Relaxed structures from a DFT study of C at the coincidence interface of Rh(111) with N-terminated wurtzite AlN(000-1)

They can include metastable forms and reference structures, such as a clean host or a free molecule. Learned potentials proposed many of the starting structures, and made any amorphous part.

A slab (Al36CN36Rh84, net moment 8.2 μB), relaxed in r2SCAN with the first 30 atoms held:
157
Lattice="8.0621 4.6547 0 -8.0621 4.6547 0 0 0 36.51" pbc="T T F"
N -0.891 1.541 13.892
N -3.589 3.099 13.892
N 1.785 3.099 13.892
N -6.266 4.657 13.892
N -0.891 4.657 13.892
N 4.484 4.657 13.892
N -3.578 6.196 13.892
N 1.796 6.196 13.892
N -0.902 7.754 13.892
Al -2.676 1.566 14.522
Al 2.699 1.566 14.522
Al -0.02 3.099 14.522
Al 5.354 3.098 14.522
Al -2.675 4.632 14.522
Al 2.699 4.632 14.522
Al 0.012 6.221 14.522
Al 2.667 7.753 14.522
Al 0.012 9.287 14.522
Rh -0.451 0.773 16.915
Rh -4.474 3.101 16.915
Rh -1.79 3.099 16.866
Rh 0.9 3.101 16.915
Rh 3.584 3.099 16.866
Rh -5.821 5.422 16.915
Rh -3.138 5.429 16.915
Rh -0.447 5.422 16.915
Rh 2.237 5.428 16.915
Rh 4.928 5.422 16.915
Rh -1.787 7.756 16.915
Rh 0.897 7.754 16.866
N 0.001 3.099 6.497
N -2.686 7.753 6.496
N 2.688 7.754 6.496
N -2.686 4.651 6.664
N 2.689 4.651 6.665
N -5.374 6.202 6.665
N 0.001 6.202 6.665
N 5.376 6.202 6.664
N 0.001 9.305 6.665
Al -0.857 1.612 6.996
Al -3.657 3.099 6.996
Al 1.717 3.099 6.996
Al -6.232 4.586 6.996
Al -0.857 4.586 6.996
Al 4.518 4.586 6.996
Al -3.545 6.267 6.996
Al 1.83 6.267 6.996
Al -0.97 7.754 6.996
N -0.9 1.537 8.941
N -3.571 3.099 8.941
N 1.804 3.099 8.941
N -6.275 4.661 8.941
N -0.9 4.661 8.941
N 4.474 4.661 8.941
N -3.588 6.192 8.941
N 1.787 6.192 8.941
N -0.883 7.754 8.941
Al 0.001 3.099 9.47
Al -2.686 4.65 9.5
Al 2.689 4.65 9.5
Al -5.373 6.203 9.5
Al 0.001 6.202 9.5
Al 5.376 6.203 9.5
Al -2.687 7.754 9.47
Al 2.688 7.754 9.47
Al 0.001 9.305 9.5
N 0 3.099 11.398
N -2.685 4.649 11.414
N 2.689 4.649 11.414
N -5.373 6.203 11.414
N 0.002 6.204 11.414
N 5.377 6.203 11.414
N -2.688 7.754 11.398
N 2.687 7.754 11.398
N 0.002 9.304 11.414
Al -0.892 1.547 11.974
Al -3.586 3.099 11.974
Al 1.788 3.099 11.974
Al -6.267 4.651 11.974
Al -0.893 4.651 11.974
Al 4.482 4.651 11.974
Al -3.58 6.202 11.974
Al 1.795 6.202 11.974
Al -0.899 7.754 11.974
Rh -3.126 2.304 19.093
Rh -0.443 2.341 19.094
Rh 2.249 2.306 19.093
Rh -7.188 4.646 19.093
Rh -4.482 4.648 19.106
Rh -1.814 4.646 19.093
Rh 0.893 4.648 19.104
Rh 3.56 4.646 19.093
Rh 6.269 4.648 19.106
Rh -3.13 6.994 19.094
Rh -0.438 6.96 19.091
Rh 2.244 6.995 19.092
Rh -1.788 1.545 21.281
Rh 0.891 1.545 21.274
Rh -5.83 3.88 21.283
Rh -3.141 3.865 21.279
Rh -0.456 3.878 21.283
Rh 2.234 3.864 21.283
Rh 4.918 3.879 21.279
Rh -4.475 6.2 21.281
Rh -1.796 6.2 21.278
Rh 0.9 6.2 21.278
Rh 3.58 6.199 21.278
Rh -0.455 8.521 21.283
Rh -0.452 0.77 23.48
Rh -4.487 3.093 23.478
Rh -1.798 3.096 23.48
Rh 0.891 3.099 23.478
Rh 3.579 3.096 23.48
Rh -5.83 5.424 23.479
Rh -3.14 5.422 23.48
Rh -0.453 5.424 23.476
Rh 2.233 5.425 23.476
Rh 4.921 5.421 23.479
Rh -1.793 7.748 23.478
Rh 0.891 7.748 23.476
Rh -3.135 2.322 25.678
Rh -0.455 2.312 25.677
Rh 2.235 2.313 25.678
Rh -7.172 4.645 25.687
Rh -1.796 4.647 25.688
Rh 0.89 4.641 25.681
Rh 3.576 4.647 25.687
Rh -4.48 4.651 25.677
Rh 6.259 4.652 25.678
Rh -3.148 6.976 25.678
Rh -0.459 6.977 25.681
Rh 2.239 6.976 25.681
Rh 0.888 6.198 27.839
Rh -1.8 1.543 27.862
Rh 0.889 1.537 27.858
Rh -5.829 3.86 27.866
Rh -3.136 3.874 27.857
Rh -0.445 3.874 27.865
Rh 2.224 3.875 27.865
Rh 4.915 3.873 27.858
Rh -4.487 6.197 27.862
Rh -1.79 6.204 27.866
Rh 3.567 6.204 27.866
Rh -0.455 8.516 27.865
Rh -0.467 0.776 30.023
Rh 0.885 3.04 30.006
Rh -4.444 3.119 30.006
Rh -1.807 3.08 30.024
Rh 3.578 3.079 30.023
Rh -5.824 5.431 30.024
Rh -3.159 5.422 30.024
Rh 4.93 5.423 30.024
Rh -1.848 7.774 30.006
Rh -0.526 5.381 30.085
Rh 2.298 5.378 30.087
Rh 0.884 7.828 30.087
C 0.885 6.196 31.023

A slab (Al36CN36Rh84, net moment 7 μB), relaxed in r2SCAN with the first 30 atoms held:
157
Lattice="8.0621 4.6547 0 -8.0621 4.6547 0 0 0 36.51" pbc="T T F"
N -0.891 1.541 13.892
N -3.589 3.099 13.892
N 1.785 3.099 13.892
N -6.266 4.657 13.892
N -0.891 4.657 13.892
N 4.484 4.657 13.892
N -3.578 6.196 13.892
N 1.796 6.196 13.892
N -0.902 7.754 13.892
Al -2.676 1.566 14.522
Al 2.699 1.566 14.522
Al -0.02 3.099 14.522
Al 5.354 3.098 14.522
Al -2.675 4.632 14.522
Al 2.699 4.632 14.522
Al 0.012 6.221 14.522
Al 2.667 7.753 14.522
Al 0.012 9.287 14.522
Rh -0.451 0.773 16.915
Rh -4.474 3.101 16.915
Rh -1.79 3.099 16.866
Rh 0.9 3.101 16.915
Rh 3.584 3.099 16.866
Rh -5.821 5.422 16.915
Rh -3.138 5.429 16.915
Rh -0.447 5.422 16.915
Rh 2.237 5.428 16.915
Rh 4.928 5.422 16.915
Rh -1.787 7.756 16.915
Rh 0.897 7.754 16.866
C -2.687 4.649 5.073
N -2.687 4.652 6.272
N -5.38 3.105 6.549
N -0.002 3.092 6.549
N -2.679 7.755 6.549
N -2.674 1.546 6.607
N -5.381 6.192 6.612
N -0.004 6.214 6.608
N 2.689 4.651 6.687
N 0 9.306 6.683
Al -0.898 1.596 6.994
Al -3.689 2.951 7.044
Al 1.746 3.06 6.991
Al -6.228 4.626 6.996
Al -0.714 4.632 7.044
Al 4.539 4.633 6.988
Al 1.779 6.262 6.988
Al -3.654 6.368 7.046
Al -0.936 7.727 6.994
N -3.567 3.122 8.929
N -0.922 4.653 8.929
N -3.57 6.177 8.93
N -0.891 1.537 8.957
N 1.801 3.105 8.955
N -6.279 4.654 8.957
N 4.47 4.654 8.955
N 1.795 6.191 8.955
N -0.888 7.762 8.957
Al 0.001 3.093 9.473
Al -2.686 4.65 9.528
Al 2.689 4.65 9.504
Al -5.378 6.199 9.482
Al 0.001 6.208 9.479
Al 5.381 6.2 9.479
Al -2.682 7.758 9.473
Al 2.683 7.756 9.473
Al 0.001 9.305 9.505
N -2.687 1.552 11.408
N -0.002 3.102 11.404
N -2.685 4.649 11.426
N 2.689 4.649 11.423
N -5.369 6.203 11.409
N 0 6.2 11.408
N -2.69 7.751 11.404
N 2.69 7.754 11.404
N 0.002 9.304 11.425
Al -0.895 1.548 11.967
Al -3.587 3.095 11.976
Al 1.789 3.098 11.967
Al -6.266 4.652 11.968
Al -0.889 4.652 11.976
Al 4.482 4.653 11.966
Al -3.582 6.204 11.976
Al 1.793 6.201 11.966
Al -0.899 7.752 11.967
Rh -3.124 2.305 19.093
Rh -0.442 2.341 19.093
Rh 2.251 2.305 19.093
Rh -7.188 4.647 19.093
Rh -4.48 4.649 19.105
Rh -1.813 4.647 19.093
Rh 0.894 4.649 19.105
Rh 3.561 4.647 19.093
Rh 6.269 4.649 19.105
Rh -3.129 6.995 19.093
Rh -0.437 6.96 19.093
Rh 2.245 6.995 19.093
Rh -1.786 1.546 21.28
Rh 0.893 1.546 21.276
Rh -5.83 3.879 21.281
Rh -3.141 3.865 21.28
Rh -0.455 3.879 21.281
Rh 2.234 3.865 21.28
Rh 4.92 3.879 21.281
Rh -4.474 6.2 21.28
Rh -1.795 6.2 21.276
Rh 0.901 6.2 21.28
Rh 3.58 6.2 21.276
Rh -0.454 8.52 21.28
Rh -0.451 0.77 23.477
Rh -4.482 3.096 23.477
Rh -1.795 3.096 23.478
Rh 0.893 3.096 23.477
Rh 3.58 3.096 23.478
Rh -5.827 5.424 23.477
Rh -3.138 5.425 23.477
Rh -0.452 5.424 23.477
Rh 2.236 5.425 23.477
Rh 4.922 5.424 23.477
Rh -1.794 7.751 23.478
Rh 0.893 7.751 23.478
Rh -3.139 2.321 25.682
Rh -0.451 2.32 25.682
Rh 2.236 2.321 25.682
Rh -7.169 4.648 25.683
Rh -4.482 4.648 25.683
Rh -1.794 4.648 25.683
Rh 0.893 4.648 25.683
Rh 3.581 4.648 25.683
Rh 6.267 4.648 25.683
Rh -3.138 6.975 25.682
Rh -0.451 6.976 25.682
Rh 2.236 6.975 25.682
Rh -1.795 1.545 27.862
Rh 0.893 1.545 27.862
Rh -5.826 3.872 27.862
Rh -3.138 3.873 27.862
Rh -0.451 3.872 27.862
Rh 2.236 3.873 27.862
Rh 4.924 3.872 27.862
Rh -4.483 6.2 27.862
Rh -1.795 6.199 27.862
Rh 0.892 6.2 27.862
Rh 3.58 6.2 27.862
Rh -0.451 8.527 27.862
Rh -0.454 0.767 30.015
Rh -4.485 3.095 30.015
Rh -1.798 3.095 30.015
Rh 0.89 3.095 30.015
Rh 3.577 3.095 30.015
Rh -5.829 5.422 30.014
Rh -3.141 5.422 30.015
Rh -0.454 5.422 30.014
Rh 2.234 5.422 30.015
Rh 4.921 5.422 30.014
Rh -1.798 7.75 30.015
Rh 0.89 7.749 30.015

A slab (Al36CN36Rh84, net moment 5.2 μB), relaxed in r2SCAN with the first 30 atoms held:
157
Lattice="8.0621 4.6547 0 -8.0621 4.6547 0 0 0 36.51" pbc="T T F"
N -0.891 1.541 13.892
N -3.589 3.099 13.892
N 1.785 3.099 13.892
N -6.266 4.657 13.892
N -0.891 4.657 13.892
N 4.484 4.657 13.892
N -3.578 6.196 13.892
N 1.796 6.196 13.892
N -0.902 7.754 13.892
Al -2.676 1.566 14.522
Al 2.699 1.566 14.522
Al -0.02 3.099 14.522
Al 5.354 3.098 14.522
Al -2.675 4.632 14.522
Al 2.699 4.632 14.522
Al 0.012 6.221 14.522
Al 2.667 7.753 14.522
Al 0.012 9.287 14.522
Rh -0.451 0.773 16.915
Rh -4.474 3.101 16.915
Rh -1.79 3.099 16.866
Rh 0.9 3.101 16.915
Rh 3.584 3.099 16.866
Rh -5.821 5.422 16.915
Rh -3.138 5.429 16.915
Rh -0.447 5.422 16.915
Rh 2.237 5.428 16.915
Rh 4.928 5.422 16.915
Rh -1.787 7.756 16.915
Rh 0.897 7.754 16.866
Al 0.885 4.949 5.814
N -0.287 6.135 6.313
N 0.095 3.334 6.425
N -2.663 1.566 6.513
N 2.577 1.504 6.628
N 5.232 3.115 6.65
N -2.903 4.603 6.592
N 8.048 4.647 6.619
N 2.502 4.996 6.745
Al -0.893 1.658 6.873
N 2.54 7.421 6.87
Al -0.952 7.705 6.906
Al -3.6 3.02 7.001
Al -1.181 4.668 7.037
Al 4.469 4.773 6.99
Al -3.723 6.141 7.005
Al -6.267 4.584 7.102
Al 1.765 2.99 7.191
C 2.231 6.276 7.437
N 1.853 6.181 8.803
N -0.859 1.577 8.872
N 4.472 4.644 8.925
N -0.924 4.653 8.941
N -0.896 7.754 8.866
N -3.595 3.082 8.982
N 1.771 3.101 9.039
N -6.29 4.631 9.011
N -3.601 6.219 8.976
Al -2.662 1.55 9.448
Al -0.026 6.199 9.423
Al -5.351 3.131 9.529
Al -0.03 3.114 9.527
Al 2.719 4.601 9.533
Al -2.72 4.651 9.487
Al 8.041 4.663 9.479
Al -5.382 6.187 9.52
Al -2.689 7.748 9.482
N 0.025 6.208 11.349
N -0.012 3.103 11.427
N -2.689 4.652 11.415
N 2.69 4.662 11.414
N 8.049 4.651 11.4
N -5.378 6.2 11.433
N 5.388 6.196 11.389
N 2.679 7.738 11.419
N -2.679 7.756 11.402
Al -0.899 1.544 11.985
Al -3.575 3.092 11.967
Al 1.783 3.096 11.981
Al -6.28 4.65 11.976
Al -0.899 4.663 11.969
Al 4.497 4.657 11.978
Al -3.581 6.201 11.976
Al 1.792 6.2 11.999
Al -0.893 7.753 11.97
Rh -3.124 2.306 19.093
Rh -0.442 2.34 19.093
Rh 2.25 2.306 19.093
Rh -7.188 4.647 19.093
Rh -4.48 4.649 19.105
Rh -1.813 4.647 19.093
Rh 0.894 4.649 19.105
Rh 3.562 4.646 19.093
Rh 6.269 4.649 19.105
Rh -3.13 6.995 19.093
Rh -0.437 6.96 19.093
Rh 2.245 6.995 19.093
Rh -1.787 1.546 21.281
Rh 0.892 1.546 21.277
Rh -5.83 3.879 21.281
Rh -3.141 3.865 21.281
Rh -0.455 3.879 21.281
Rh 2.234 3.865 21.281
Rh 4.92 3.879 21.282
Rh -4.474 6.2 21.281
Rh -1.795 6.2 21.276
Rh 0.901 6.2 21.281
Rh 3.58 6.2 21.277
Rh -0.454 8.52 21.281
Rh -0.451 0.77 23.478
Rh -4.482 3.096 23.478
Rh -1.795 3.096 23.478
Rh 0.893 3.096 23.478
Rh 3.58 3.096 23.478
Rh -5.827 5.424 23.478
Rh -3.139 5.424 23.478
Rh -0.452 5.424 23.478
Rh 2.236 5.425 23.478
Rh 4.922 5.424 23.478
Rh -1.795 7.751 23.478
Rh 0.892 7.751 23.478
Rh -3.139 2.321 25.683
Rh -0.451 2.32 25.683
Rh 2.236 2.321 25.683
Rh -7.169 4.648 25.683
Rh -4.482 4.648 25.683
Rh -1.794 4.648 25.683
Rh 0.892 4.648 25.683
Rh 3.58 4.648 25.683
Rh 6.267 4.648 25.683
Rh -3.139 6.975 25.683
Rh -0.452 6.976 25.683
Rh 2.236 6.975 25.683
Rh -1.795 1.545 27.862
Rh 0.892 1.545 27.863
Rh -5.826 3.872 27.863
Rh -3.138 3.873 27.863
Rh -0.451 3.872 27.863
Rh 2.236 3.873 27.863
Rh 4.924 3.872 27.863
Rh -4.483 6.2 27.862
Rh -1.795 6.199 27.863
Rh 0.892 6.2 27.862
Rh 3.58 6.199 27.863
Rh -0.451 8.527 27.863
Rh -0.454 0.767 30.015
Rh -4.485 3.095 30.016
Rh -1.798 3.095 30.015
Rh 0.889 3.095 30.016
Rh 3.577 3.095 30.015
Rh -5.829 5.422 30.015
Rh -3.141 5.422 30.015
Rh -0.454 5.422 30.015
Rh 2.233 5.422 30.015
Rh 4.921 5.422 30.015
Rh -1.798 7.75 30.016
Rh 0.89 7.749 30.015

A slab (Al36N36Rh84, net moment 9.2 μB), relaxed in r2SCAN with the first 30 atoms held:
156
Lattice="8.0621 4.6547 0 -8.0621 4.6547 0 0 0 36.51" pbc="T T F"
N -0.891 1.541 13.892
N -3.589 3.099 13.892
N 1.785 3.099 13.892
N -6.266 4.657 13.892
N -0.891 4.657 13.892
N 4.484 4.657 13.892
N -3.578 6.196 13.892
N 1.796 6.196 13.892
N -0.902 7.754 13.892
Al -2.676 1.566 14.522
Al 2.699 1.566 14.522
Al -0.02 3.099 14.522
Al 5.354 3.098 14.522
Al -2.675 4.632 14.522
Al 2.699 4.632 14.522
Al 0.012 6.221 14.522
Al 2.667 7.753 14.522
Al 0.012 9.287 14.522
Rh -0.451 0.773 16.915
Rh -4.474 3.101 16.915
Rh -1.79 3.099 16.866
Rh 0.9 3.101 16.915
Rh 3.584 3.099 16.866
Rh -5.821 5.422 16.915
Rh -3.138 5.429 16.915
Rh -0.447 5.422 16.915
Rh 2.237 5.428 16.915
Rh 4.928 5.422 16.915
Rh -1.787 7.756 16.915
Rh 0.897 7.754 16.866
N -5.374 6.202 6.497
N 0.001 6.202 6.497
N 5.376 6.202 6.497
N 0.001 3.099 6.665
N -2.686 4.651 6.666
N 2.688 4.651 6.666
N -2.686 7.754 6.665
N 2.688 7.754 6.665
N 0.001 9.305 6.666
Al -0.97 1.548 6.996
Al -3.544 3.034 6.996
Al 1.83 3.034 6.997
Al -6.232 4.716 6.997
Al -0.857 4.716 6.996
Al 4.518 4.716 6.997
Al -3.657 6.202 6.996
Al 1.717 6.202 6.996
Al -0.857 7.689 6.996
N -0.883 1.547 8.941
N -3.588 3.109 8.941
N 1.787 3.109 8.941
N -6.275 4.641 8.941
N -0.9 4.641 8.941
N 4.474 4.641 8.941
N -3.57 6.202 8.941
N 1.804 6.202 8.941
N -0.901 7.764 8.941
Al 0.001 3.099 9.5
Al -2.686 4.65 9.5
Al 2.689 4.65 9.5
Al -5.373 6.203 9.47
Al 0.001 6.203 9.47
Al 5.376 6.203 9.47
Al -2.687 7.754 9.5
Al 2.688 7.754 9.5
Al 0.001 9.305 9.5
N 0 3.099 11.414
N -2.686 4.649 11.414
N 2.689 4.649 11.414
N -5.373 6.203 11.399
N 0.002 6.204 11.398
N 5.377 6.203 11.398
N -2.688 7.754 11.414
N 2.687 7.754 11.414
N 0.002 9.304 11.414
Al -0.895 1.545 11.974
Al -3.584 3.098 11.974
Al 1.791 3.098 11.974
Al -6.267 4.654 11.974
Al -0.892 4.654 11.974
Al 4.482 4.654 11.974
Al -3.583 6.2 11.974
Al 1.792 6.2 11.974
Al -0.896 7.752 11.974
Rh -3.124 2.305 19.093
Rh -0.442 2.34 19.093
Rh 2.25 2.305 19.093
Rh -7.188 4.647 19.093
Rh -4.48 4.649 19.105
Rh -1.813 4.646 19.093
Rh 0.894 4.649 19.105
Rh 3.562 4.646 19.093
Rh 6.269 4.649 19.105
Rh -3.13 6.995 19.093
Rh -0.437 6.96 19.093
Rh 2.245 6.995 19.093
Rh -1.786 1.545 21.281
Rh 0.893 1.546 21.276
Rh -5.83 3.879 21.281
Rh -3.141 3.865 21.281
Rh -0.455 3.879 21.281
Rh 2.234 3.865 21.281
Rh 4.92 3.879 21.281
Rh -4.474 6.2 21.281
Rh -1.795 6.2 21.276
Rh 0.901 6.2 21.281
Rh 3.58 6.2 21.276
Rh -0.454 8.52 21.281
Rh -0.451 0.77 23.478
Rh -4.482 3.096 23.478
Rh -1.795 3.096 23.478
Rh 0.893 3.096 23.478
Rh 3.58 3.096 23.478
Rh -5.827 5.424 23.477
Rh -3.138 5.424 23.478
Rh -0.452 5.424 23.477
Rh 2.237 5.424 23.478
Rh 4.923 5.424 23.477
Rh -1.794 7.751 23.478
Rh 0.893 7.751 23.478
Rh -3.139 2.321 25.682
Rh -0.451 2.32 25.682
Rh 2.236 2.321 25.682
Rh -7.169 4.648 25.683
Rh -4.482 4.648 25.683
Rh -1.794 4.648 25.683
Rh 0.893 4.648 25.683
Rh 3.581 4.648 25.683
Rh 6.267 4.648 25.683
Rh -3.138 6.975 25.682
Rh -0.451 6.976 25.682
Rh 2.236 6.975 25.682
Rh -1.795 1.545 27.862
Rh 0.893 1.545 27.862
Rh -5.826 3.872 27.862
Rh -3.138 3.873 27.862
Rh -0.451 3.872 27.862
Rh 2.236 3.873 27.862
Rh 4.924 3.872 27.862
Rh -4.483 6.199 27.862
Rh -1.795 6.199 27.862
Rh 0.892 6.199 27.862
Rh 3.58 6.199 27.862
Rh -0.451 8.527 27.862
Rh -0.454 0.767 30.015
Rh -4.485 3.095 30.015
Rh -1.797 3.095 30.015
Rh 0.89 3.095 30.015
Rh 3.577 3.095 30.015
Rh -5.828 5.422 30.015
Rh -3.141 5.422 30.015
Rh -0.454 5.422 30.015
Rh 2.234 5.422 30.015
Rh 4.921 5.422 30.015
Rh -1.798 7.749 30.015
Rh 0.89 7.749 30.015

A slab (Al36CN36Rh84, net moment 3.1 μB), relaxed in r2SCAN with the first 30 atoms held:
157
Lattice="8.0621 4.6547 0 -8.0621 4.6547 0 0 0 36.51" pbc="T T F"
N -0.891 1.541 13.892
N -3.589 3.099 13.892
N 1.785 3.099 13.892
N -6.266 4.657 13.892
N -0.891 4.657 13.892
N 4.484 4.657 13.892
N -3.578 6.196 13.892
N 1.796 6.196 13.892
N -0.902 7.754 13.892
Al -2.676 1.566 14.522
Al 2.699 1.566 14.522
Al -0.02 3.099 14.522
Al 5.354 3.098 14.522
Al -2.675 4.632 14.522
Al 2.699 4.632 14.522
Al 0.012 6.221 14.522
Al 2.667 7.753 14.522
Al 0.012 9.287 14.522
Rh -0.451 0.773 16.915
Rh -4.474 3.101 16.915
Rh -1.79 3.099 16.866
Rh 0.9 3.101 16.915
Rh 3.584 3.099 16.866
Rh -5.821 5.422 16.915
Rh -3.138 5.429 16.915
Rh -0.447 5.422 16.915
Rh 2.237 5.428 16.915
Rh 4.928 5.422 16.915
Rh -1.787 7.756 16.915
Rh 0.897 7.754 16.866
C -4.399 4.515 6.261
N -5.071 5.679 6.329
N -0.056 3.104 6.486
N -5.111 3.299 6.481
N -2.991 4.523 6.481
N 2.713 4.702 6.487
N -2.664 7.726 6.528
N 0.015 9.273 6.528
N 0.002 6.202 6.613
N 5.449 6.076 6.685
Al -0.789 1.508 6.939
Al 1.647 3.352 6.948
Al 4.462 4.539 6.939
Al -0.96 4.593 6.909
Al 1.875 6.23 6.909
Al -0.933 7.82 6.973
Al -6.405 4.617 7.09
Al -3.484 6.303 7.09
Al -3.456 2.881 7.248
N 1.801 3.085 8.849
N -0.901 1.54 8.944
N -0.944 4.671 8.858
N 4.49 4.653 8.944
N 1.8 6.255 8.858
N -0.89 7.745 8.949
N -6.253 4.656 8.965
N -3.594 6.19 8.965
N -3.563 3.067 9.062
Al -0.015 3.101 9.418
Al 2.695 4.666 9.419
Al 2.681 1.561 9.51
Al -5.38 3.105 9.543
Al -2.688 4.658 9.543
Al -0.002 6.209 9.455
Al -2.676 7.758 9.48
Al -0.007 9.298 9.48
Al 5.406 6.15 9.56
N 2.684 1.559 11.414
N 0 3.109 11.367
N -2.682 4.653 11.433
N 2.68 4.654 11.367
N 0.008 6.194 11.384
N -2.688 7.751 11.408
N 2.683 7.753 11.433
N 0.005 9.303 11.408
N 5.384 6.191 11.45
Al -0.88 1.548 11.973
Al -3.581 3.093 11.985
Al 1.783 3.112 11.966
Al 4.472 4.643 11.973
Al -6.274 4.658 11.983
Al -0.885 4.652 11.977
Al -3.582 6.207 11.983
Al 1.79 6.192 11.977
Al -0.895 7.75 11.964
Rh -3.124 2.306 19.093
Rh -0.442 2.34 19.093
Rh 2.25 2.306 19.093
Rh -7.188 4.647 19.093
Rh -4.48 4.649 19.105
Rh -1.813 4.647 19.093
Rh 0.894 4.649 19.105
Rh 3.562 4.647 19.093
Rh 6.269 4.649 19.105
Rh -3.13 6.995 19.093
Rh -0.437 6.96 19.093
Rh 2.245 6.995 19.093
Rh -1.786 1.546 21.281
Rh 0.893 1.546 21.276
Rh -5.83 3.879 21.281
Rh -3.141 3.865 21.281
Rh -0.455 3.879 21.281
Rh 2.234 3.865 21.281
Rh 4.92 3.879 21.281
Rh -4.474 6.2 21.281
Rh -1.795 6.2 21.276
Rh 0.901 6.2 21.281
Rh 3.58 6.2 21.276
Rh -0.454 8.52 21.281
Rh -0.451 0.77 23.478
Rh -4.482 3.096 23.478
Rh -1.795 3.096 23.478
Rh 0.893 3.096 23.478
Rh 3.58 3.096 23.478
Rh -5.827 5.424 23.478
Rh -3.138 5.425 23.478
Rh -0.452 5.424 23.478
Rh 2.236 5.425 23.478
Rh 4.922 5.424 23.478
Rh -1.794 7.751 23.478
Rh 0.893 7.751 23.478
Rh -3.139 2.321 25.683
Rh -0.451 2.32 25.683
Rh 2.236 2.321 25.683
Rh -7.169 4.648 25.683
Rh -4.482 4.648 25.683
Rh -1.794 4.648 25.683
Rh 0.892 4.648 25.683
Rh 3.581 4.648 25.683
Rh 6.267 4.648 25.683
Rh -3.138 6.975 25.683
Rh -0.451 6.976 25.683
Rh 2.236 6.975 25.683
Rh -1.795 1.545 27.862
Rh 0.893 1.545 27.862
Rh -5.826 3.872 27.862
Rh -3.138 3.873 27.862
Rh -0.451 3.872 27.862
Rh 2.236 3.873 27.862
Rh 4.924 3.872 27.862
Rh -4.483 6.2 27.862
Rh -1.795 6.199 27.862
Rh 0.892 6.2 27.862
Rh 3.58 6.2 27.862
Rh -0.451 8.527 27.862
Rh -0.454 0.767 30.015
Rh -4.485 3.095 30.015
Rh -1.798 3.095 30.015
Rh 0.89 3.095 30.015
Rh 3.577 3.095 30.015
Rh -5.829 5.422 30.015
Rh -3.141 5.422 30.015
Rh -0.454 5.422 30.015
Rh 2.234 5.422 30.015
Rh 4.921 5.422 30.015
Rh -1.798 7.75 30.015
Rh 0.89 7.749 30.015
